Relaxed structures from a DFT study of interstitial F at the Frank partial of interstitial type in Si (Fd-3m)

They can include metastable forms and reference structures, such as a clean host or a free molecule. Learned potentials proposed many of the starting structures, and made any amorphous part.

The defect in the dipole's cell (FSi624, net moment 1 μB), relaxed in r2SCAN:
625
Lattice="20.0514 -20.3168 -0.0005 20.2121 20.3168 -0.0013 0 0 15.3992" pbc="T T T"
Si 25.353 -12.392 0.02
Si 18.638 -9.758 0.018
Si 14.106 -9.155 0.002
Si 20.888 -9.012 0.038
Si 14.131 -6.763 0.041
Si 27.834 2.934 0.012
Si 25.559 6.784 0.032
Si 18.804 9.022 0.038
Si 25.589 9.176 0
Si 21.053 9.77 0.014
Si 14.343 12.398 0.023
Si 25.369 -10.049 0.057
Si 27.654 -9.521 0.102
Si 27.652 -7.137 0.116
Si 20.913 -6.661 0.077
Si 29.917 -6.561 0.135
Si 23.194 -5.976 0.096
Si 16.364 -5.894 0.066
Si 23.233 -3.6 0.133
Si 16.379 -3.514 0.116
Si 25.522 -2.894 0.148
Si 11.802 -2.805 0.118
Si 18.656 -2.737 0.125
Si 21.027 2.75 0.119
Si 23.3 3.533 0.102
Si 16.449 3.608 0.136
Si 23.326 5.913 0.058
Si 16.496 5.983 0.097
Si 9.775 6.564 0.131
Si 18.775 6.671 0.075
Si 12.04 7.144 0.118
Si 12.04 9.525 0.103
Si 14.325 10.056 0.059
Si 29.952 -4.161 0.168
Si 25.408 -0.471 0.202
Si 18.704 -0.365 0.188
Si 20.977 0.379 0.183
Si 14.163 2.898 0.165
Si 9.755 4.167 0.176
Si 14.175 0.478 0.278
Si 11.916 -0.291 0.424
Si 8.306 -1.339 1.474
F 28.36 0.066 1.501
Si 31.345 1.315 1.511
Si 6.019 -1.136 1.6
Si 33.646 1.136 1.624
Si 35.864 -1.95 1.739
Si 33.753 -1.125 1.654
Si 5.956 1.125 1.657
Si 3.846 1.956 1.741
Si 37.812 1.981 1.739
Si 22.096 18.348 1.734
Si 19.748 -19.146 1.755
Si 17.552 -15.993 1.839
Si 6.398 -4.771 1.84
Si 8.513 -3.635 1.84
Si 31.152 3.627 1.834
Si 33.277 4.775 1.835
Si 22.14 16.006 1.836
Si 19.95 19.159 1.753
Si 24.114 -16.061 1.87
Si 19.748 -15.202 1.856
Si 26.438 -13.251 1.944
Si 13.056 -13.21 1.864
Si 19.745 -12.87 1.898
Si 15.243 -12.232 1.887
Si 21.981 -12.143 1.919
Si 15.259 -9.871 1.924
Si 10.804 -9.568 1.889
Si 17.489 -9.018 1.946
Si 10.864 -7.192 1.885
Si 33.338 -4.738 1.907
Si 35.633 -4.248 1.874
Si 6.359 4.74 1.898
Si 28.833 7.208 1.881
Si 22.203 9.031 1.942
Si 28.894 9.585 1.886
Si 24.432 9.885 1.92
Si 17.714 12.154 1.92
Si 24.444 12.243 1.885
Si 19.948 12.883 1.897
Si 26.628 13.219 1.865
Si 13.258 13.254 1.949
Si 19.946 15.215 1.856
Si 28.738 -10.439 2.03
Si 22.004 -9.808 1.96
Si 24.282 -9.182 1.984
Si 31.006 -7.495 2.045
Si 24.304 -6.817 2.019
Si 17.511 -6.655 1.987
Si 26.587 -6.198 2.043
Si 12.977 -6.021 1.969
Si 19.774 -5.883 2.005
Si 12.97 -3.587 2.033
Si 19.807 -3.519 2.045
Si 15.227 -2.73 2.048
Si 24.457 2.751 2.033
Si 19.879 3.531 2.042
Si 26.716 3.592 2.014
Si 19.917 5.895 2.002
Si 26.722 6.033 1.957
Si 13.108 6.21 2.046
Si 22.178 6.669 1.981
Si 15.388 6.829 2.019
Si 8.691 7.498 2.041
Si 15.414 9.191 1.985
Si 17.69 9.819 1.96
Si 10.955 10.442 2.032
Si 26.617 -3.785 2.082
Si 22.096 -2.791 2.063
Si 22.125 -0.415 2.113
Si 17.567 0.426 2.12
Si 17.592 2.801 2.063
Si 10.79 3.16 2.135
Si 13.068 3.804 2.081
Si 28.924 -3.229 2.172
Si 15.303 -0.336 2.175
Si 24.392 0.361 2.165
Si 10.878 0.722 2.424
Si 28.991 -0.917 2.901
Si 8.829 -0.067 3.336
Si 5.043 -1.929 3.546
Si 31.004 0.071 3.458
Si 32.634 -1.611 3.615
Si 2.889 -1.159 3.649
Si 7.155 1.596 3.577
Si 34.646 1.938 3.56
Si 20.76 -18.343 3.684
Si 36.85 -1.143 3.67
Si 2.847 1.154 3.666
Si 36.804 1.171 3.651
Si 18.937 18.355 3.682
Si 20.825 -16 3.776
Si 23.043 -15.262 3.798
Si 16.451 -15.227 3.767
Si 16.414 -12.904 3.807
Si 23.072 -12.949 3.841
Si 18.63 -12.099 3.826
Si 11.949 -10.228 3.814
Si 9.714 -6.539 3.8
Si 5.193 -4.219 3.755
Si 9.737 -4.151 3.787
Si 32.264 -3.883 3.837
Si 7.442 3.882 3.819
Si 29.954 4.164 3.79
Si 34.491 4.23 3.75
Si 29.979 6.555 3.798
Si 32.107 7.725 3.794
Si 25.591 9.171 3.845
Si 27.747 10.244 3.811
Si 21.061 12.111 3.825
Si 27.799 12.608 3.793
Si 23.275 12.918 3.805
Si 16.623 12.957 3.843
Si 23.236 15.24 3.766
Si 16.654 15.27 3.801
Si 18.869 16.012 3.776
Si 25.352 -12.393 3.87
Si 25.368 -10.05 3.908
Si 18.638 -9.758 3.867
Si 14.106 -9.157 3.852
Si 20.889 -9.012 3.888
Si 14.131 -6.765 3.89
Si 20.915 -6.661 3.927
Si 23.195 -5.976 3.948
Si 16.364 -5.894 3.915
Si 23.329 5.909 3.907
Si 16.496 5.983 3.947
Si 18.775 6.671 3.924
Si 25.564 6.777 3.879
Si 18.804 9.022 3.887
Si 21.053 9.77 3.863
Si 14.325 10.055 3.909
Si 14.344 12.397 3.874
Si 27.653 -9.52 3.951
Si 27.653 -7.137 3.969
Si 29.926 -6.585 3.998
Si 23.235 -3.601 3.987
Si 16.38 -3.515 3.965
Si 25.522 -2.896 4.021
Si 11.802 -2.806 3.968
Si 18.657 -2.737 3.974
Si 18.709 -0.366 4.034
Si 20.984 0.378 4.031
Si 21.032 2.749 3.968
Si 27.898 2.819 3.962
Si 14.163 2.898 4.015
Si 23.307 3.53 3.957
Si 16.449 3.608 3.985
Si 9.755 4.167 4.025
Si 9.774 6.564 3.981
Si 12.039 7.144 3.968
Si 12.04 9.525 3.953
Si 29.957 -4.198 4.07
Si 25.51 -0.48 4.125
Si 14.174 0.478 4.127
Si 11.915 -0.291 4.273
Si 27.749 0.311 4.422
Si 8.305 -1.339 5.323
Si 6.018 -1.136 5.449
Si 31.451 1.371 5.401
Si 5.955 1.125 5.507
Si 33.728 1.146 5.493
Si 19.746 -19.146 5.604
Si 35.891 -1.954 5.613
Si 33.792 -1.117 5.552
Si 3.845 1.955 5.591
Si 37.81 1.982 5.588
Si 22.095 18.35 5.583
Si 19.947 19.159 5.604
Si 24.113 -16.061 5.72
Si 17.549 -15.993 5.687
Si 19.746 -15.203 5.705
Si 13.068 -13.2 5.717
Si 19.744 -12.871 5.748
Si 15.251 -12.226 5.738
Si 10.804 -9.568 5.738
Si 10.863 -7.193 5.735
Si 6.397 -4.771 5.689
Si 35.64 -4.251 5.727
Si 8.513 -3.635 5.689
Si 31.185 3.665 5.693
Si 6.358 4.74 5.748
Si 33.301 4.791 5.691
Si 28.83 7.21 5.732
Si 28.892 9.586 5.735
Si 24.444 12.242 5.732
Si 19.948 12.884 5.746
Si 26.627 13.218 5.713
Si 19.946 15.215 5.705
Si 22.14 16.008 5.685
Si 26.438 -13.251 5.794
Si 21.98 -12.145 5.769
Si 15.262 -9.867 5.774
Si 22.003 -9.81 5.81
Si 24.28 -9.185 5.834
Si 17.492 -9.016 5.796
Si 17.512 -6.654 5.836
Si 12.977 -6.021 5.818
Si 33.345 -4.741 5.761
Si 26.717 6.038 5.809
Si 22.179 6.668 5.829
Si 22.202 9.031 5.79
Si 15.413 9.191 5.836
Si 17.689 9.819 5.809
Si 24.433 9.883 5.766
Si 17.714 12.154 5.77
Si 13.261 13.251 5.802
Si 28.739 -10.439 5.88
Si 31.011 -7.506 5.906
Si 24.302 -6.822 5.87
Si 26.584 -6.207 5.897
Si 19.774 -5.883 5.855
Si 26.62 -3.8 5.937
Si 12.97 -3.588 5.882
Si 19.806 -3.52 5.895
Si 22.093 -2.791 5.914
Si 15.227 -2.73 5.897
Si 24.46 2.743 5.887
Si 17.593 2.801 5.911
Si 19.879 3.531 5.89
Si 26.715 3.602 5.871
Si 13.067 3.804 5.93
Si 19.917 5.894 5.85
Si 13.107 6.21 5.896
Si 15.387 6.829 5.868
Si 8.69 7.498 5.89
Si 10.957 10.435 5.886
Si 28.9 -3.166 6.013
Si 22.115 -0.415 5.965
Si 15.304 -0.336 6.023
Si 24.378 0.35 6.016
Si 17.569 0.425 5.966
Si 10.789 3.159 5.984
Si 10.877 0.722 6.272
Si 28.829 -0.73 6.353
Si 8.828 -0.067 7.185
Si 30.883 0.074 7.224
Si 5.042 -1.929 7.396
Si 32.554 -1.594 7.445
Si 7.153 1.596 7.427
Si 34.682 1.949 7.434
Si 20.758 -18.343 7.535
Si 2.887 -1.16 7.5
Si 36.872 -1.141 7.536
Si 2.845 1.154 7.516
Si 36.83 1.172 7.516
Si 18.952 18.353 7.543
Si 20.825 -16 7.626
Si 23.042 -15.263 7.647
Si 16.46 -15.222 7.62
Si 9.714 -6.539 7.65
Si 5.193 -4.219 7.604
Si 9.736 -4.15 7.636
Si 29.953 4.171 7.637
Si 34.504 4.238 7.609
Si 29.979 6.559 7.648
Si 32.108 7.727 7.644
Si 27.798 12.609 7.642
Si 23.236 15.241 7.614
Si 18.872 16.01 7.629
Si 16.419 -12.9 7.659
Si 23.071 -12.949 7.691
Si 25.352 -12.393 7.72
Si 18.634 -12.097 7.677
Si 11.949 -10.226 7.665
Si 18.64 -9.756 7.718
Si 14.106 -9.157 7.702
Si 20.89 -9.011 7.738
Si 14.13 -6.764 7.74
Si 32.257 -3.879 7.678
Si 7.442 3.882 7.669
Si 25.559 6.784 7.728
Si 18.803 9.022 7.736
Si 25.588 9.176 7.694
Si 21.052 9.772 7.711
Si 27.746 10.245 7.661
Si 21.06 12.112 7.674
Si 14.345 12.396 7.727
Si 23.274 12.92 7.652
Si 16.625 12.955 7.695
Si 16.656 15.268 7.655
Si 25.368 -10.05 7.757
Si 27.654 -9.522 7.802
Si 27.654 -7.141 7.819
Si 20.915 -6.66 7.777
Si 29.92 -6.565 7.839
Si 23.194 -5.974 7.797
Si 16.363 -5.894 7.765
Si 23.236 -3.599 7.835
Si 16.378 -3.515 7.814
Si 11.801 -2.806 7.817
Si 18.654 -2.737 7.823
Si 21.029 2.75 7.818
Si 27.889 2.824 7.807
Si 23.304 3.53 7.804
Si 16.447 3.608 7.832
Si 23.327 5.91 7.757
Si 16.494 5.983 7.795
Si 9.774 6.563 7.83
Si 18.773 6.672 7.771
Si 12.04 7.141 7.819
Si 12.041 9.521 7.806
Si 14.326 10.054 7.76
Si 29.946 -4.17 7.894
Si 25.521 -2.889 7.865
Si 18.703 -0.365 7.884
Si 20.975 0.378 7.88
Si 14.162 2.898 7.863
Si 9.754 4.166 7.875
Si 25.51 -0.469 7.969
Si 14.172 0.478 7.974
Si 11.914 -0.291 8.121
Si 27.764 0.31 8.155
Si 8.306 -1.338 9.172
Si 31.396 1.354 9.2
Si 6.019 -1.137 9.299
Si 33.683 1.146 9.319
Si 33.746 -1.116 9.375
Si 5.953 1.125 9.357
Si 3.843 1.955 9.443
Si 22.102 18.347 9.439
Si 19.757 -19.146 9.462
Si 17.556 -15.991 9.54
Si 6.397 -4.77 9.538
Si 8.513 -3.634 9.539
Si 35.856 -1.948 9.451
Si 37.824 1.984 9.451
Si 31.179 3.654 9.536
Si 33.296 4.789 9.54
Si 22.143 16.005 9.536
Si 19.957 19.159 9.462
Si 24.113 -16.061 9.57
Si 19.751 -15.201 9.556
Si 26.438 -13.252 9.644
Si 13.066 -13.201 9.566
Si 19.746 -12.87 9.598
Si 15.25 -12.226 9.587
Si 21.981 -12.144 9.619
Si 15.261 -9.868 9.624
Si 10.804 -9.566 9.588
Si 17.491 -9.016 9.646
Si 10.863 -7.191 9.585
Si 33.338 -4.736 9.606
Si 35.634 -4.248 9.575
Si 6.358 4.74 9.598
Si 28.829 7.215 9.581
Si 22.2 9.034 9.638
Si 28.892 9.59 9.585
Si 24.427 9.893 9.612
Si 17.715 12.153 9.622
Si 24.441 12.249 9.58
Si 19.95 12.882 9.598
Si 26.627 13.22 9.562
Si 13.257 13.256 9.65
Si 19.948 15.213 9.557
Si 28.739 -10.441 9.73
Si 22.003 -9.809 9.66
Si 24.28 -9.184 9.684
Si 31.005 -7.498 9.746
Si 24.302 -6.821 9.718
Si 17.511 -6.654 9.686
Si 26.583 -6.204 9.745
Si 12.976 -6.021 9.668
Si 19.773 -5.883 9.704
Si 12.969 -3.588 9.732
Si 19.804 -3.52 9.744
Si 15.226 -2.73 9.746
Si 24.456 2.747 9.734
Si 19.871 3.533 9.735
Si 26.71 3.616 9.71
Si 19.912 5.896 9.698
Si 26.713 6.049 9.656
Si 13.108 6.208 9.747
Si 22.173 6.673 9.674
Si 15.388 6.827 9.719
Si 8.691 7.497 9.74
Si 15.415 9.19 9.686
Si 17.69 9.818 9.66
Si 10.955 10.44 9.733
Si 26.62 -3.797 9.777
Si 28.898 -3.152 9.841
Si 22.09 -2.79 9.76
Si 22.11 -0.414 9.811
Si 17.559 0.426 9.813
Si 17.587 2.802 9.759
Si 10.79 3.159 9.835
Si 13.068 3.803 9.781
Si 15.298 -0.336 9.871
Si 24.372 0.352 9.856
Si 28.822 -0.708 10.12
Si 10.879 0.722 10.123
Si 8.83 -0.067 11.035
Si 30.864 0.079 11.056
Si 5.048 -1.93 11.248
Si 32.538 -1.589 11.289
Si 7.155 1.596 11.276
Si 34.65 1.942 11.267
Si 20.763 -18.342 11.392
Si 2.895 -1.16 11.352
Si 36.849 -1.142 11.375
Si 2.849 1.154 11.371
Si 36.805 1.172 11.358
Si 18.936 18.354 11.387
Si 20.826 -15.999 11.478
Si 23.043 -15.262 11.498
Si 16.458 -15.224 11.469
Si 16.417 -12.902 11.509
Si 23.072 -12.949 11.541
Si 18.632 -12.098 11.527
Si 11.95 -10.224 11.515
Si 9.714 -6.537 11.5
Si 5.194 -4.22 11.456
Si 9.737 -4.149 11.487
Si 32.251 -3.875 11.526
Si 7.442 3.882 11.519
Si 29.953 4.178 11.478
Si 34.501 4.234 11.455
Si 29.981 6.564 11.495
Si 32.109 7.73 11.492
Si 25.582 9.192 11.538
Si 27.745 10.25 11.51
Si 21.062 12.111 11.525
Si 27.798 12.612 11.492
Si 23.276 12.916 11.506
Si 16.623 12.957 11.543
Si 23.238 15.238 11.467
Si 16.654 15.27 11.501
Si 18.87 16.011 11.477
Si 25.352 -12.393 11.57
Si 25.368 -10.05 11.607
Si 18.639 -9.757 11.567
Si 14.106 -9.155 11.552
Si 20.889 -9.011 11.587
Si 14.13 -6.764 11.59
Si 20.914 -6.661 11.626
Si 23.193 -5.975 11.645
Si 16.363 -5.894 11.615
Si 27.882 2.848 11.641
Si 23.288 3.539 11.64
Si 23.32 5.918 11.602
Si 16.495 5.982 11.647
Si 18.774 6.671 11.623
Si 25.545 6.808 11.563
Si 18.804 9.021 11.587
Si 21.053 9.77 11.563
Si 14.325 10.055 11.609
Si 14.343 12.397 11.573
Si 27.653 -9.523 11.651
Si 27.651 -7.141 11.665
Si 29.917 -6.564 11.683
Si 29.938 -4.168 11.725
Si 23.233 -3.599 11.681
Si 16.377 -3.515 11.665
Si 25.518 -2.889 11.705
Si 11.802 -2.806 11.668
Si 18.652 -2.738 11.672
Si 18.69 -0.366 11.729
Si 20.954 0.38 11.716
Si 21.017 2.752 11.662
Si 14.163 2.898 11.715
Si 16.448 3.607 11.685
Si 9.755 4.167 11.725
Si 9.775 6.563 11.681
Si 12.04 7.143 11.669
Si 12.04 9.525 11.654
Si 25.503 -0.467 11.803
Si 14.174 0.478 11.827
Si 27.757 0.332 11.925
Si 11.916 -0.291 11.973
Si 8.308 -1.339 13.024
Si 31.379 1.349 13.047
Si 6.022 -1.137 13.15
Si 33.736 -1.115 13.219
Si 5.958 1.125 13.208
Si 33.669 1.146 13.168
Si 19.742 -19.146 13.309
Si 35.848 -1.946 13.299
Si 3.849 1.956 13.293
Si 37.804 1.981 13.296
Si 22.098 18.348 13.284
Si 19.952 19.159 13.303
Si 24.115 -16.06 13.42
Si 17.551 -15.993 13.39
Si 19.747 -15.203 13.407
Si 13.065 -13.201 13.414
Si 19.743 -12.871 13.448
Si 15.249 -12.226 13.437
Si 10.804 -9.564 13.438
Si 10.864 -7.19 13.435
Si 6.398 -4.772 13.39
Si 33.34 -4.738 13.447
Si 35.634 -4.247 13.422
Si 8.514 -3.635 13.389
Si 31.181 3.653 13.376
Si 6.36 4.741 13.448
Si 33.296 4.788 13.386
Si 28.829 7.221 13.426
Si 28.893 9.593 13.434
Si 24.444 12.243 13.435
Si 19.949 12.883 13.447
Si 26.629 13.218 13.415
Si 19.946 15.214 13.406
Si 22.141 16.006 13.386
Si 26.439 -13.251 13.494
Si 21.979 -12.146 13.469
Si 15.261 -9.868 13.474
Si 22.002 -9.81 13.509
Si 24.278 -9.186 13.533
Si 17.491 -9.017 13.496
Si 17.51 -6.655 13.536
Si 12.977 -6.019 13.519
Si 26.664 3.675 13.504
Si 26.698 6.086 13.485
Si 22.176 6.67 13.529
Si 22.202 9.032 13.491
Si 15.414 9.191 13.535
Si 17.69 9.819 13.51
Si 24.432 9.885 13.47
Si 17.714 12.154 13.47
Si 13.257 13.255 13.497
Si 28.739 -10.439 13.579
Si 31.004 -7.494 13.593
Si 24.299 -6.824 13.567
Si 26.58 -6.211 13.592
Si 19.772 -5.884 13.554
Si 26.609 -3.805 13.618
Si 12.97 -3.586 13.583
Si 19.802 -3.521 13.594
Si 22.088 -2.792 13.607
Si 15.227 -2.729 13.597
Si 22.075 -0.416 13.644
Si 17.591 2.801 13.612
Si 24.432 2.76 13.568
Si 19.876 3.532 13.59
Si 13.069 3.804 13.631
Si 19.915 5.895 13.551
Si 13.108 6.21 13.596
Si 15.388 6.828 13.569
Si 8.691 7.498 13.59
Si 10.955 10.443 13.582
Si 28.884 -3.167 13.676
Si 15.303 -0.335 13.725
Si 17.566 0.426 13.669
Si 24.317 0.363 13.658
Si 10.79 3.159 13.685
Si 28.829 -0.718 13.878
Si 10.88 0.722 13.973
Si 8.832 -0.067 14.886
Si 30.843 0.063 14.904
Si 5.044 -1.93 15.096
Si 32.531 -1.596 15.134
Si 7.158 1.596 15.127
Si 34.632 1.938 15.122
Si 20.761 -18.342 15.234
Si 2.89 -1.16 15.199
Si 36.857 -1.142 15.216
Si 2.847 1.154 15.216
Si 36.794 1.171 15.211
Si 18.942 18.354 15.231
Si 20.826 -15.999 15.326
Si 23.043 -15.262 15.348
Si 16.452 -15.227 15.32
Si 5.194 -4.219 15.305
Si 9.738 -4.15 15.337
Si 29.959 4.182 15.314
Si 34.493 4.231 15.306
Si 29.981 6.566 15.341
Si 32.108 7.731 15.34
Si 27.799 12.608 15.344
Si 23.237 15.239 15.316
Si 18.868 16.012 15.326
Si 16.414 -12.904 15.359
Si 23.072 -12.948 15.391
Si 18.63 -12.099 15.377
Si 11.95 -10.223 15.363
Si 9.715 -6.538 15.351
Si 32.263 -3.883 15.373
Si 27.538 0.494 15.366
Si 7.443 3.882 15.369
Si 27.747 10.244 15.362
Si 21.061 12.111 15.375
Si 23.275 12.917 15.356
Si 16.622 12.957 15.392
Si 16.652 15.271 15.35
